Relaxed structures from a DFT study of Al in place of Zn at the 180° domain wall on (11-20) in wurtzite ZnO

They can include metastable forms and reference structures, such as a clean host or a free molecule. Learned potentials proposed many of the starting structures, and made any amorphous part.

The defect with the wall at one place (AlO120Zn119, charge +1), relaxed in r2SCAN+rVV10:
240
Lattice="10.3901 0 0 0 11.1751 0 -0.0021 2.7935 24.3539" pbc="T T T"
O 2.768 3.075 0.849
O 0.172 10.522 0.85
Zn 4.796 3.088 0.864
O 7.968 3.074 0.85
Zn 9.996 3.086 0.858
O 0.171 4.934 0.85
Zn 2.2 4.922 0.866
O 5.368 4.933 0.853
Zn 7.396 4.92 0.867
O 2.769 8.663 0.852
Zn 4.798 8.675 0.866
O 7.967 8.662 0.853
Zn 9.995 8.674 0.864
Zn 2.201 10.509 0.864
O 5.367 10.521 0.852
Zn 7.396 10.507 0.867
Zn 4.762 0.281 2.455
O 0.192 2.14 2.456
Zn 2.165 2.14 2.453
O 5.388 2.14 2.458
Zn 7.36 2.14 2.453
O 2.79 5.868 2.462
Zn 4.762 5.868 2.456
O 7.986 5.867 2.461
Zn 9.958 5.867 2.456
O 0.193 7.727 2.46
Zn 2.165 7.728 2.455
O 5.388 7.727 2.46
Zn 7.36 7.727 2.455
O 2.79 11.456 2.46
O 7.986 11.456 2.46
Zn 9.958 11.455 2.455
O 2.787 3.071 4.072
Zn 4.758 3.076 4.069
O 7.983 3.07 4.071
Zn 9.954 3.075 4.069
O 0.19 4.937 4.077
Zn 2.161 4.932 4.074
O 5.385 4.937 4.074
Zn 7.356 4.931 4.072
O 2.788 8.658 4.073
Zn 4.759 8.664 4.071
O 7.983 8.658 4.073
Zn 9.954 8.662 4.072
O 0.19 10.524 4.073
Zn 2.161 10.52 4.071
O 5.385 10.525 4.072
Zn 7.356 10.519 4.07
O 0.191 2.14 5.685
Zn 2.164 2.141 5.687
O 5.386 2.14 5.684
Zn 7.358 2.139 5.684
O 2.787 5.867 5.69
Zn 4.759 5.868 5.688
O 7.985 5.867 5.686
Zn 9.957 5.867 5.693
O 0.191 7.727 5.688
Zn 2.163 7.728 5.688
O 5.386 7.727 5.685
Zn 7.358 7.727 5.686
O 2.788 11.457 5.686
Zn 4.76 11.456 5.686
O 7.985 11.455 5.684
Zn 9.957 11.455 5.689
O 2.765 3.078 7.294
Zn 4.794 3.089 7.274
O 7.964 3.074 7.29
Zn 9.992 3.088 7.277
O 0.165 4.937 7.307
Zn 2.194 4.924 7.284
O 5.365 4.935 7.295
Zn 7.393 4.92 7.276
O 2.764 8.663 7.295
Zn 4.793 8.675 7.276
O 7.965 8.661 7.292
Zn 9.993 8.673 7.281
O 0.168 10.521 7.297
Zn 2.197 10.51 7.279
O 5.365 10.52 7.291
Zn 7.393 10.506 7.274
Zn 2.804 2.128 9.006
O 4.833 2.142 9.003
Zn 7.995 2.124 8.999
O 10.027 2.144 9.01
Zn 0.203 5.881 9.022
O 2.231 5.869 9.017
Zn 5.402 5.884 9.005
O 7.433 5.867 9.007
Zn 2.8 7.716 9.006
O 4.83 7.728 9.006
Zn 7.996 7.715 9.002
O 10.027 7.728 9.016
Zn 0.204 11.472 9.008
O 2.233 11.458 9.007
Zn 5.399 11.47 9.002
O 7.43 11.454 9.002
Zn 0.258 3.072 10.594
O 2.227 3.077 10.619
Zn 5.445 3.075 10.591
O 7.418 3.073 10.609
Zn 2.856 4.934 10.599
O 4.826 4.938 10.62
Zn 8.042 4.928 10.589
O 10.017 4.934 10.649
Zn 0.25 8.672 10.598
O 2.222 8.665 10.618
Zn 5.444 8.67 10.59
O 7.417 8.664 10.611
Zn 2.846 10.527 10.598
O 4.818 10.527 10.613
Zn 8.043 10.524 10.591
O 10.016 10.531 10.626
Zn 2.865 2.14 12.219
O 4.835 2.15 12.227
Zn 8.051 2.139 12.207
O 10.027 2.166 12.243
Zn 0.274 5.886 12.214
O 2.235 5.871 12.236
Zn 5.468 5.871 12.216
O 7.448 5.861 12.231
Zn 2.876 7.733 12.209
O 4.844 7.731 12.225
Zn 8.049 7.733 12.206
O 10.023 7.731 12.234
Zn 0.258 11.465 12.228
O 2.228 11.458 12.23
Zn 5.457 11.459 12.214
O 7.431 11.455 12.223
Zn 0.277 3.077 13.835
O 2.24 3.087 13.841
Zn 5.473 3.082 13.825
O 7.454 3.09 13.831
Zn 2.874 4.935 13.823
O 4.829 4.948 13.845
Zn 8.067 4.939 13.826
Zn 0.277 8.664 13.82
O 2.239 8.651 13.838
Zn 5.472 8.663 13.829
O 7.453 8.655 13.843
Zn 2.87 10.521 13.827
O 4.841 10.519 13.833
Zn 8.056 10.528 13.827
O 10.032 10.507 13.849
O 10.098 5.025 13.978
Zn 2.884 2.136 15.442
Zn 8.056 2.139 15.442
O 4.853 2.152 15.442
O 10.032 2.157 15.442
Al 0.283 5.873 15.443
O 2.074 5.87 15.443
Zn 5.493 5.871 15.442
O 7.463 5.869 15.442
O 10.101 7.566 15.443
Zn 2.876 7.736 15.442
O 4.832 7.718 15.442
Zn 8.07 7.731 15.442
Zn 0.277 11.467 15.442
O 2.246 11.457 15.442
Zn 5.463 11.457 15.442
O 7.436 11.459 15.442
O 10.1 5.024 16.907
Zn 0.28 3.076 17.048
O 2.242 3.086 17.043
O 4.832 4.948 17.039
O 2.241 8.651 17.047
O 7.456 8.655 17.041
O 10.034 10.507 17.035
Zn 5.475 3.082 17.057
O 7.456 3.091 17.053
Zn 2.877 4.935 17.062
Zn 8.069 4.939 17.057
Zn 0.279 8.664 17.065
Zn 5.474 8.663 17.054
Zn 2.872 10.521 17.057
O 4.843 10.519 17.051
Zn 8.058 10.529 17.056
O 10.031 2.165 18.641
O 2.239 5.872 18.649
Zn 2.868 2.142 18.667
O 4.84 2.149 18.656
Zn 8.054 2.141 18.678
Zn 0.277 5.884 18.672
Zn 5.472 5.869 18.669
O 7.452 5.863 18.652
Zn 2.879 7.736 18.678
O 4.848 7.731 18.66
Zn 8.052 7.736 18.681
O 10.027 7.729 18.651
Zn 0.261 11.463 18.659
O 2.232 11.458 18.654
Zn 5.46 11.458 18.672
O 7.435 11.457 18.661
O 10.026 4.936 20.239
Zn 0.267 3.071 20.283
O 2.236 3.074 20.268
Zn 5.454 3.075 20.286
O 7.427 3.072 20.277
Zn 2.864 4.934 20.279
O 4.835 4.941 20.267
Zn 8.05 4.93 20.288
Zn 0.26 8.672 20.28
O 2.23 8.662 20.27
Zn 5.454 8.67 20.288
O 7.426 8.663 20.276
Zn 2.854 10.527 20.281
O 4.826 10.529 20.273
Zn 8.052 10.525 20.286
O 10.024 10.533 20.262
Zn 0.248 5.867 21.887
O 2.219 5.868 21.875
Zn 5.445 5.872 21.901
O 7.419 5.869 21.881
Zn 2.846 7.729 21.902
O 4.818 7.729 21.885
Zn 8.043 7.729 21.905
O 10.015 7.728 21.875
Zn 0.249 11.457 21.901
O 2.22 11.458 21.884
Zn 5.443 11.458 21.904
O 7.416 11.456 21.887
Zn 2.847 13.316 21.902
O 4.819 13.318 21.886
Zn 8.041 13.314 21.907
O 10.014 13.319 21.879
Zn 0.205 3.09 23.49
O 2.234 3.076 23.491
Zn 5.4 3.09 23.493
O 7.43 3.075 23.495
Zn 2.801 4.923 23.486
O 4.831 4.936 23.489
Zn 7.997 4.921 23.491
O 10.027 4.937 23.48
Zn 0.205 8.674 23.488
O 2.234 8.662 23.492
Zn 5.4 8.676 23.493
O 7.43 8.661 23.495
Zn 2.802 10.508 23.491
O 4.832 10.522 23.494
Zn 7.997 10.507 23.494
O 10.027 10.521 23.489

The defect with the wall at one place (AlO120Zn119, charge +1), relaxed in r2SCAN+rVV10:
240
Lattice="10.3901 0 0 0 11.1751 0 -0.0021 2.7935 24.3539" pbc="T T T"
O 2.795 3.074 0.864
Zn 4.825 3.089 0.864
O 7.991 3.077 0.869
Zn 10.02 3.09 0.869
O 0.198 4.938 0.872
Zn 2.229 4.919 0.861
O 5.392 4.936 0.865
Zn 7.421 4.922 0.867
O 2.792 8.662 0.868
Zn 4.824 8.678 0.867
O 7.994 8.663 0.879
Zn 10.022 8.675 0.882
O 0.198 10.522 0.878
Zn 2.228 10.509 0.864
O 5.394 10.522 0.868
Zn 7.425 10.51 0.868
Zn 2.182 7.723 2.45
O 2.807 0.284 2.472
Zn 4.78 0.289 2.451
O 8.002 0.283 2.479
Zn 9.974 0.291 2.459
Zn 2.181 2.143 2.452
O 5.406 2.146 2.475
Zn 7.379 2.146 2.459
O 0.208 2.15 2.487
O 2.806 5.868 2.471
Zn 4.779 5.869 2.453
O 7.997 5.871 2.481
Zn 9.966 5.866 2.455
O 0.207 7.728 2.511
O 5.398 7.732 2.482
Zn 7.368 7.728 2.46
O 2.791 3.074 4.085
Zn 4.765 3.079 4.075
O 7.994 3.076 4.092
Zn 9.965 3.084 4.089
Zn 2.171 4.933 4.068
O 5.387 4.944 4.09
Zn 7.357 4.933 4.08
O 0.195 4.96 4.105
O 2.774 8.655 4.093
Zn 4.753 8.665 4.077
O 7.987 8.664 4.098
Zn 9.948 8.681 4.075
O 0.199 10.524 4.095
Zn 2.173 10.527 4.066
O 5.378 10.525 4.087
Zn 7.347 10.527 4.069
O 0.188 2.125 5.71
Zn 2.165 2.147 5.688
O 5.38 2.138 5.694
Zn 7.351 2.139 5.688
O 2.766 5.885 5.692
Zn 4.747 5.875 5.686
O 7.98 5.88 5.703
Zn 9.942 5.871 5.696
Zn 2.152 7.733 5.686
O 5.391 7.742 5.706
Zn 7.346 7.728 5.684
O 2.767 11.448 5.704
O 7.982 11.444 5.699
Zn 4.749 11.457 5.69
Zn 9.944 11.457 5.681
O 0.122 7.819 5.839
O 2.784 3.076 7.303
Zn 4.757 3.076 7.303
O 7.974 3.075 7.303
Zn 9.943 3.085 7.303
Zn 2.164 4.932 7.302
O 5.367 4.946 7.303
Zn 7.336 4.93 7.303
O 0.188 4.95 7.302
O 2.756 8.662 7.302
Zn 4.726 8.665 7.302
O 8.146 8.664 7.303
Al 9.936 8.666 7.303
O 0.119 10.359 7.303
Zn 2.151 10.525 7.303
O 5.388 10.511 7.303
Zn 7.344 10.529 7.303
O 0.12 7.817 8.766
O 0.186 2.125 8.896
Zn 2.163 2.147 8.917
O 5.378 2.138 8.911
Zn 7.349 2.14 8.917
O 2.764 5.883 8.913
Zn 4.745 5.875 8.918
O 7.978 5.88 8.903
Zn 9.94 5.867 8.908
Zn 2.151 7.731 8.917
O 5.389 7.741 8.898
Zn 7.344 7.728 8.921
O 2.765 11.448 8.901
O 7.98 11.445 8.907
Zn 4.747 11.457 8.914
Zn 9.942 11.457 8.926
O 2.787 3.075 10.521
Zn 4.762 3.076 10.532
O 7.989 3.077 10.514
Zn 9.961 3.081 10.519
Zn 2.167 4.934 10.538
O 5.382 4.943 10.516
Zn 7.353 4.935 10.528
O 0.19 4.959 10.501
O 2.769 8.656 10.511
Zn 4.749 8.663 10.529
O 7.982 8.665 10.508
Zn 9.944 8.676 10.53
O 0.195 10.522 10.511
Zn 2.169 10.529 10.541
O 5.373 10.524 10.519
Zn 7.343 10.529 10.538
Zn 2.171 2.143 12.147
O 5.397 2.148 12.133
Zn 7.369 2.146 12.141
O 0.199 2.152 12.122
O 2.796 5.865 12.136
Zn 4.768 5.869 12.146
O 7.987 5.868 12.127
Zn 9.956 5.865 12.144
O 0.197 7.73 12.098
Zn 2.172 7.723 12.148
O 5.388 7.734 12.126
Zn 7.358 7.728 12.139
O 2.797 11.456 12.136
Zn 4.769 11.464 12.148
O 7.993 11.456 12.129
Zn 9.963 11.465 12.14
O 2.808 3.075 13.747
O 8.004 3.077 13.743
O 0.21 4.937 13.739
O 5.405 4.936 13.745
O 2.805 8.664 13.741
O 8.004 8.663 13.734
Zn 9.976 8.661 13.746
O 0.208 10.522 13.735
O 5.406 10.523 13.744
Zn 4.781 3.077 13.764
Zn 9.975 3.076 13.76
Zn 2.183 4.933 13.767
Zn 7.377 4.935 13.761
Zn 4.779 8.665 13.76
Zn 2.181 10.523 13.765
Zn 7.378 10.523 13.761
O 0.196 2.14 15.349
O 0.197 7.731 15.339
O 5.393 7.73 15.349
Zn 7.423 7.718 15.346
Zn 10.019 11.468 15.348
Zn 2.227 2.127 15.354
O 5.392 2.14 15.353
Zn 7.421 2.128 15.351
O 2.794 5.87 15.354
Zn 4.825 5.884 15.353
O 7.989 5.871 15.351
Zn 10.018 5.884 15.35
Zn 2.228 7.715 15.35
O 2.794 11.455 15.354
Zn 4.824 11.47 15.353
O 7.99 11.457 15.351
Zn 0.23 3.087 17.078
O 2.258 3.075 17.067
Zn 5.427 3.087 17.08
O 7.456 3.076 17.066
Zn 2.829 4.921 17.08
O 4.857 4.934 17.066
Zn 8.023 4.923 17.077
O 10.053 4.935 17.064
Zn 0.229 8.674 17.072
O 2.258 8.662 17.064
Zn 5.428 8.675 17.077
O 7.457 8.664 17.062
Zn 2.829 10.509 17.081
O 4.857 10.521 17.067
Zn 8.024 10.511 17.079
O 10.053 10.522 17.064
Zn 8.059 2.141 18.669
Zn 0.266 5.868 18.669
O 2.238 5.869 18.674
Zn 5.462 5.869 18.669
O 7.434 5.87 18.674
Zn 2.863 7.728 18.667
O 4.836 7.728 18.672
Zn 8.059 7.729 18.667
O 10.031 7.729 18.67
Zn 0.265 11.455 18.671
O 2.238 11.456 18.675
Zn 5.462 11.456 18.67
O 7.434 11.456 18.675
Zn 2.863 13.315 18.67
O 4.836 13.315 18.674
O 10.031 13.315 18.674
Zn 0.269 3.076 20.287
O 2.24 3.071 20.288
Zn 5.464 3.076 20.286
O 7.435 3.072 20.288
Zn 2.867 4.932 20.285
O 4.838 4.938 20.287
Zn 8.062 4.933 20.285
O 10.033 4.938 20.288
Zn 0.269 8.663 20.283
O 2.24 8.659 20.285
Zn 5.464 8.664 20.284
O 7.436 8.659 20.286
Zn 2.867 10.52 20.286
O 4.838 10.526 20.288
Zn 8.062 10.52 20.288
O 10.033 10.525 20.291
Zn 0.265 5.868 21.904
O 2.237 5.869 21.899
Zn 5.462 5.869 21.901
O 7.434 5.87 21.901
Zn 2.864 7.728 21.899
O 4.836 7.728 21.899
Zn 8.058 7.73 21.902
O 10.031 7.728 21.9
Zn 0.265 11.455 21.908
O 2.237 11.456 21.9
Zn 5.463 11.456 21.903
O 7.435 11.456 21.904
Zn 2.864 13.315 21.901
O 4.836 13.315 21.9
Zn 8.059 13.316 21.902
O 10.031 13.315 21.902
Zn 0.229 3.085 23.497
O 2.257 3.074 23.507
Zn 5.429 3.087 23.492
O 7.457 3.076 23.51
Zn 2.83 4.92 23.489
O 4.858 4.933 23.507
Zn 8.025 4.923 23.494
O 10.054 4.934 23.512
Zn 0.231 8.675 23.492
O 2.259 8.662 23.505
Zn 5.429 8.676 23.49
O 7.458 8.666 23.509
Zn 2.83 10.508 23.491
O 4.858 10.522 23.51
Zn 8.028 10.512 23.499
O 10.057 10.524 23.522

The defect with the wall at one place (AlO120Zn119, charge +1), relaxed in r2SCAN+rVV10:
240
Lattice="10.3901 0 0 0 11.1751 0 -0.0021 2.7935 24.3539" pbc="T T T"
O 2.778 3.074 0.856
Zn 4.807 3.091 0.862
O 7.974 3.074 0.856
Zn 10.003 3.089 0.864
O 0.181 4.935 0.856
Zn 2.21 4.92 0.862
O 5.376 4.936 0.855
Zn 7.405 4.919 0.863
O 2.777 8.662 0.855
Zn 4.806 8.678 0.861
O 7.975 8.662 0.854
Zn 10.004 8.677 0.86
O 0.181 10.524 0.858
Zn 2.21 10.508 0.864
O 5.376 10.523 0.857
Zn 7.405 10.507 0.863
Zn 7.365 7.727 2.45
Zn 4.767 0.283 2.453
Zn 9.963 0.281 2.457
O 0.198 2.141 2.466
Zn 2.17 2.14 2.452
O 5.393 2.142 2.462
Zn 7.365 2.139 2.451
O 2.796 5.869 2.463
Zn 4.768 5.87 2.451
O 7.991 5.869 2.462
Zn 9.963 5.869 2.453
O 0.198 7.73 2.463
Zn 2.17 7.728 2.452
O 5.393 7.73 2.461
O 2.795 11.456 2.466
O 7.991 11.455 2.464
O 2.79 3.071 4.076
Zn 4.761 3.078 4.066
O 7.987 3.07 4.074
Zn 9.958 3.076 4.071
O 0.193 4.937 4.078
Zn 2.164 4.933 4.068
O 5.387 4.939 4.074
Zn 7.358 4.931 4.064
O 2.791 8.66 4.076
Zn 4.761 8.666 4.065
O 7.986 8.659 4.073
Zn 9.956 8.666 4.067
O 0.194 10.527 4.086
Zn 2.165 10.521 4.07
O 5.387 10.528 4.078
Zn 7.358 10.52 4.067
O 0.193 2.142 5.697
Zn 2.166 2.143 5.686
O 5.387 2.14 5.685
Zn 7.358 2.139 5.679
O 2.788 5.868 5.689
Zn 4.76 5.87 5.682
O 7.988 5.868 5.683
Zn 9.959 5.869 5.685
O 0.196 7.73 5.688
Zn 2.168 7.729 5.685
O 5.386 7.73 5.685
Zn 7.358 7.724 5.678
O 2.787 11.456 5.696
Zn 4.76 11.457 5.686
O 7.989 11.456 5.687
Zn 9.96 11.457 5.695
O 2.771 3.079 7.296
Zn 4.801 3.093 7.271
O 7.96 3.074 7.291
Zn 9.986 3.096 7.278
O 0.164 4.943 7.307
Zn 2.194 4.925 7.28
O 5.367 4.939 7.293
Zn 7.393 4.923 7.269
O 2.767 8.664 7.299
Zn 4.797 8.676 7.273
O 7.965 8.656 7.29
Zn 9.99 8.67 7.272
O 0.159 10.523 7.323
Zn 2.195 10.507 7.28
O 5.37 10.524 7.298
Zn 7.395 10.501 7.267
Zn 2.821 2.128 9
O 4.85 2.14 9.003
Zn 7.985 2.128 8.994
O 10.018 2.141 9.016
Zn 0.204 5.893 9.018
O 2.231 5.871 9.013
Zn 5.404 5.886 9.004
O 7.438 5.865 9.004
Zn 2.811 7.712 9.008
O 4.841 7.735 9.008
Zn 7.994 7.711 8.998
O 10.03 7.752 9.024
O 7.459 11.442 9.007
Zn 0.213 11.488 9.008
O 2.23 11.46 9.017
Zn 5.415 11.469 9.004
Zn 0.263 3.078 10.586
O 2.225 3.063 10.614
Zn 5.455 3.077 10.597
O 7.436 3.065 10.62
Zn 2.855 4.93 10.596
O 4.826 4.93 10.608
Zn 8.043 4.935 10.595
O 10.019 4.918 10.624
Zn 0.265 8.664 10.605
O 2.227 8.672 10.617
Zn 5.458 8.669 10.595
O 7.438 8.675 10.608
Zn 2.859 10.518 10.588
O 4.815 10.533 10.619
Zn 8.052 10.52 10.595
O 10.085 10.609 10.754
O 10.091 1.977 12.216
Zn 2.867 2.146 12.218
O 4.822 2.13 12.215
Zn 8.058 2.138 12.217
Zn 0.268 5.879 12.217
O 2.237 5.865 12.217
Zn 5.455 5.87 12.217
O 7.428 5.865 12.216
Zn 2.875 7.719 12.218
O 4.844 7.738 12.216
Zn 8.049 7.721 12.217
O 10.023 7.743 12.216
Al 0.275 11.459 12.218
O 2.066 11.455 12.216
Zn 5.481 11.459 12.216
O 7.452 11.452 12.214
O 10.093 10.609 13.682
Zn 0.272 3.073 13.839
O 2.235 3.061 13.822
Zn 5.468 3.074 13.828
O 7.45 3.065 13.815
Zn 2.865 4.932 13.831
O 4.837 4.93 13.825
Zn 8.053 4.939 13.831
O 10.029 4.917 13.811
Zn 0.274 8.661 13.821
O 2.236 8.671 13.818
Zn 5.469 8.666 13.831
O 7.45 8.675 13.827
Zn 2.87 10.52 13.835
O 4.826 10.533 13.813
Zn 8.06 10.524 13.831
O 4.846 2.141 15.434
O 10.024 2.139 15.427
Zn 0.259 5.873 15.434
O 2.23 5.869 15.43
Zn 5.457 5.868 15.446
O 7.432 5.867 15.436
Zn 2.865 7.727 15.442
O 4.837 7.735 15.432
O 10.029 7.75 15.417
O 7.449 11.448 15.427
Zn 0.275 11.469 15.447
O 2.237 11.457 15.424
Zn 5.468 11.455 15.444
Zn 2.876 2.146 15.452
Zn 8.05 2.147 15.456
Zn 8.053 7.727 15.452
O 2.232 3.074 17.046
O 4.828 4.939 17.049
O 10.025 4.942 17.038
O 2.237 8.662 17.043
O 4.836 10.526 17.043
O 10.028 10.521 17.016
Zn 0.26 3.08 17.057
Zn 5.454 3.078 17.064
O 7.428 3.075 17.052
Zn 2.855 4.94 17.058
Zn 8.052 4.939 17.064
Zn 0.267 8.655 17.06
Zn 5.455 8.659 17.062
O 7.429 8.66 17.052
Zn 2.865 10.522 17.056
Zn 8.052 10.519 17.066
Zn 2.854 2.143 18.674
O 4.827 2.142 18.663
Zn 8.051 2.144 18.677
O 10.024 2.14 18.654
Zn 0.257 5.866 18.671
O 2.229 5.868 18.662
Zn 5.451 5.868 18.675
O 7.424 5.867 18.666
Zn 2.856 7.73 18.672
O 4.827 7.731 18.664
Zn 8.049 7.728 18.678
O 10.023 7.731 18.659
Zn 0.256 11.452 18.66
O 2.228 11.453 18.654
Zn 5.453 11.456 18.672
O 7.428 11.455 18.661
Zn 0.256 3.073 20.28
O 2.227 3.072 20.277
Zn 5.451 3.075 20.285
O 7.423 3.072 20.28
Zn 2.854 4.934 20.282
O 4.825 4.937 20.279
Zn 8.049 4.934 20.286
O 10.021 4.936 20.275
Zn 0.258 8.662 20.282
O 2.228 8.661 20.276
Zn 5.451 8.664 20.285
O 7.423 8.661 20.28
Zn 2.853 10.523 20.279
O 4.825 10.526 20.275
Zn 8.05 10.522 20.284
O 10.022 10.525 20.266
Zn 0.253 5.868 21.9
O 2.224 5.869 21.889
Zn 5.448 5.87 21.902
O 7.42 5.869 21.891
Zn 2.85 7.728 21.9
O 4.822 7.728 21.89
Zn 8.046 7.727 21.903
O 10.018 7.728 21.888
Zn 0.253 11.456 21.895
O 2.224 11.456 21.886
Zn 5.447 11.457 21.9
O 7.42 11.456 21.889
Zn 2.85 13.315 21.902
O 4.822 13.316 21.89
Zn 8.046 13.315 21.903
O 10.018 13.315 21.888
Zn 0.214 3.088 23.49
O 2.242 3.074 23.497
Zn 5.409 3.09 23.491
O 7.438 3.074 23.498
Zn 2.811 4.92 23.489
O 4.84 4.935 23.497
Zn 8.008 4.92 23.491
O 10.037 4.934 23.497
Zn 0.215 8.677 23.49
O 2.243 8.662 23.496
Zn 5.409 8.677 23.49
O 7.438 8.662 23.498
Zn 2.81 10.508 23.488
O 4.84 10.523 23.496
Zn 8.007 10.508 23.489
O 10.036 10.523 23.493

The defect with the wall at one place (AlO120Zn119, charge +1), relaxed in r2SCAN+rVV10:
240
Lattice="10.3901 0 0 0 11.1751 0 -0.0021 2.7935 24.3539" pbc="T T T"
O 2.779 3.075 0.855
Zn 4.808 3.09 0.863
O 7.975 3.074 0.857
Zn 10.004 3.089 0.864
O 0.182 4.936 0.856
Zn 2.211 4.92 0.862
O 5.377 4.935 0.855
Zn 7.406 4.919 0.864
O 2.778 8.662 0.854
Zn 4.807 8.678 0.862
O 7.976 8.662 0.855
Zn 10.004 8.677 0.861
O 0.182 10.524 0.858
Zn 2.211 10.508 0.864
O 5.377 10.523 0.857
Zn 7.406 10.507 0.866
Zn 4.769 0.282 2.453
O 0.2 2.14 2.465
Zn 2.172 2.14 2.45
O 5.395 2.141 2.463
Zn 7.367 2.139 2.452
O 2.797 5.869 2.462
Zn 4.769 5.87 2.451
O 7.993 5.869 2.463
Zn 9.965 5.869 2.453
O 0.2 7.729 2.463
Zn 2.172 7.728 2.451
O 5.395 7.73 2.462
Zn 7.367 7.727 2.45
O 2.797 11.456 2.465
O 7.993 11.455 2.467
Zn 9.965 11.456 2.457
O 2.794 3.072 4.074
Zn 4.766 3.076 4.069
O 7.991 3.071 4.075
Zn 9.962 3.073 4.073
O 0.196 4.936 4.078
Zn 2.168 4.935 4.069
O 5.392 4.938 4.074
Zn 7.364 4.933 4.069
O 2.794 8.661 4.075
Zn 4.766 8.664 4.069
O 7.989 8.66 4.074
Zn 9.96 8.663 4.07
O 0.196 10.526 4.086
Zn 2.169 10.523 4.072
O 5.392 10.526 4.077
Zn 7.365 10.522 4.074
O 0.197 2.143 5.697
Zn 2.169 2.142 5.676
O 5.391 2.143 5.69
Zn 7.362 2.139 5.675
O 2.793 5.867 5.689
Zn 4.764 5.869 5.676
O 7.988 5.864 5.69
Zn 9.959 5.869 5.68
O 0.196 7.732 5.693
Zn 2.169 7.729 5.677
O 5.388 7.733 5.69
Zn 7.359 7.724 5.674
O 2.792 11.453 5.695
Zn 4.766 11.457 5.68
O 7.99 11.452 5.698
Zn 9.962 11.456 5.691
O 2.797 3.079 7.3
Zn 4.771 3.077 7.298
O 7.99 3.071 7.3
Zn 9.962 3.085 7.298
O 0.196 4.944 7.312
Zn 2.169 4.94 7.297
O 5.39 4.937 7.302
Zn 7.362 4.931 7.297
O 2.79 8.661 7.308
Zn 4.763 8.662 7.297
O 7.986 8.661 7.298
Zn 9.955 8.659 7.294
O 0.195 10.52 7.329
Zn 2.17 10.52 7.299
O 5.391 10.524 7.309
Zn 7.362 10.517 7.298
O 0.171 2.146 8.916
Zn 2.203 2.137 8.881
O 5.383 2.136 8.906
Zn 7.406 2.118 8.882
O 2.766 5.872 8.913
Zn 4.796 5.886 8.889
O 7.97 5.863 8.908
Zn 9.995 5.888 8.902
O 0.157 7.749 8.928
Zn 2.194 7.715 8.894
O 5.37 7.732 8.909
Zn 7.395 7.706 8.88
O 7.998 11.441 8.918
O 2.759 11.461 8.917
Zn 4.788 11.475 8.888
Zn 10.004 11.48 8.899
Zn 0.217 3.094 10.621
O 2.235 3.065 10.623
Zn 5.42 3.088 10.617
O 7.462 3.057 10.618
Zn 2.815 4.914 10.62
O 4.844 4.928 10.613
Zn 7.993 4.919 10.617
O 10.027 4.92 10.633
Zn 0.208 8.69 10.629
O 2.226 8.671 10.627
Zn 5.412 8.681 10.616
O 7.455 8.667 10.608
Zn 2.81 10.502 10.615
O 4.821 10.529 10.628
Zn 7.981 10.508 10.613
O 10.091 10.612 10.75
O 10.084 1.977 12.215
Zn 2.862 2.146 12.211
O 4.817 2.13 12.216
Zn 8.051 2.137 12.212
Zn 0.26 5.882 12.209
O 2.229 5.867 12.219
Zn 5.445 5.87 12.21
O 7.418 5.865 12.219
Zn 2.864 7.72 12.209
O 4.834 7.736 12.218
Zn 8.037 7.718 12.21
O 10.012 7.742 12.219
Al 0.268 11.46 12.206
O 2.059 11.459 12.215
Zn 5.467 11.459 12.21
O 7.439 11.454 12.218
O 10.089 10.613 13.677
Zn 0.271 3.077 13.841
O 2.233 3.06 13.822
Zn 5.466 3.077 13.83
O 7.447 3.064 13.815
Zn 2.862 4.931 13.833
O 4.833 4.931 13.825
Zn 8.052 4.937 13.832
O 10.027 4.919 13.81
Zn 0.271 8.665 13.822
O 2.232 8.671 13.818
Zn 5.465 8.668 13.832
O 7.445 8.674 13.826
Zn 2.867 10.518 13.837
O 4.822 10.534 13.815
Zn 8.059 10.522 13.831
O 4.844 2.141 15.434
O 10.022 2.14 15.427
Zn 0.256 5.874 15.432
O 2.228 5.869 15.431
Zn 5.455 5.869 15.445
O 7.43 5.867 15.436
Zn 2.863 7.728 15.441
O 4.835 7.735 15.431
O 10.027 7.751 15.416
O 7.448 11.447 15.426
Zn 0.272 11.47 15.443
O 2.234 11.457 15.424
Zn 5.467 11.455 15.443
Zn 2.874 2.146 15.452
Zn 8.048 2.146 15.455
Zn 8.05 7.727 15.451
O 2.231 3.074 17.046
O 4.827 4.939 17.049
O 10.024 4.943 17.038
O 2.235 8.662 17.043
O 4.835 10.526 17.043
O 10.027 10.522 17.015
Zn 0.259 3.081 17.057
Zn 5.453 3.079 17.064
O 7.426 3.075 17.052
Zn 2.854 4.94 17.057
Zn 8.051 4.939 17.064
Zn 0.266 8.656 17.06
Zn 5.454 8.66 17.062
O 7.428 8.66 17.052
Zn 2.863 10.523 17.056
Zn 8.051 10.519 17.065
Zn 2.853 2.143 18.674
O 4.826 2.142 18.663
Zn 8.05 2.144 18.677
O 10.023 2.141 18.654
Zn 0.256 5.867 18.671
O 2.228 5.868 18.662
Zn 5.45 5.868 18.675
O 7.423 5.867 18.666
Zn 2.855 7.73 18.672
O 4.827 7.731 18.664
Zn 8.048 7.729 18.678
O 10.022 7.732 18.659
Zn 0.255 11.452 18.659
O 2.228 11.454 18.654
Zn 5.453 11.456 18.672
O 7.427 11.455 18.661
Zn 0.256 3.073 20.28
O 2.227 3.072 20.277
Zn 5.451 3.075 20.285
O 7.423 3.072 20.28
Zn 2.853 4.934 20.282
O 4.825 4.937 20.279
Zn 8.049 4.934 20.286
O 10.021 4.936 20.274
Zn 0.257 8.662 20.282
O 2.228 8.661 20.276
Zn 5.451 8.664 20.285
O 7.423 8.661 20.28
Zn 2.853 10.523 20.278
O 4.825 10.526 20.275
Zn 8.049 10.522 20.284
O 10.022 10.526 20.265
Zn 0.253 5.868 21.9
O 2.224 5.869 21.889
Zn 5.448 5.87 21.902
O 7.42 5.869 21.892
Zn 2.85 7.728 21.9
O 4.822 7.729 21.89
Zn 8.046 7.727 21.903
O 10.017 7.729 21.888
Zn 0.253 11.456 21.895
O 2.224 11.456 21.886
Zn 5.447 11.457 21.901
O 7.42 11.456 21.889
Zn 2.85 13.315 21.901
O 4.822 13.316 21.891
Zn 8.045 13.315 21.904
O 10.017 13.315 21.888
Zn 0.214 3.088 23.49
O 2.242 3.074 23.497
Zn 5.41 3.09 23.491
O 7.439 3.074 23.5
Zn 2.812 4.92 23.489
O 4.84 4.934 23.497
Zn 8.007 4.92 23.491
O 10.036 4.935 23.497
Zn 0.214 8.677 23.489
O 2.242 8.662 23.496
Zn 5.41 8.677 23.49
O 7.439 8.662 23.498
Zn 2.81 10.508 23.488
O 4.839 10.522 23.496
Zn 8.006 10.508 23.49
O 10.036 10.523 23.493
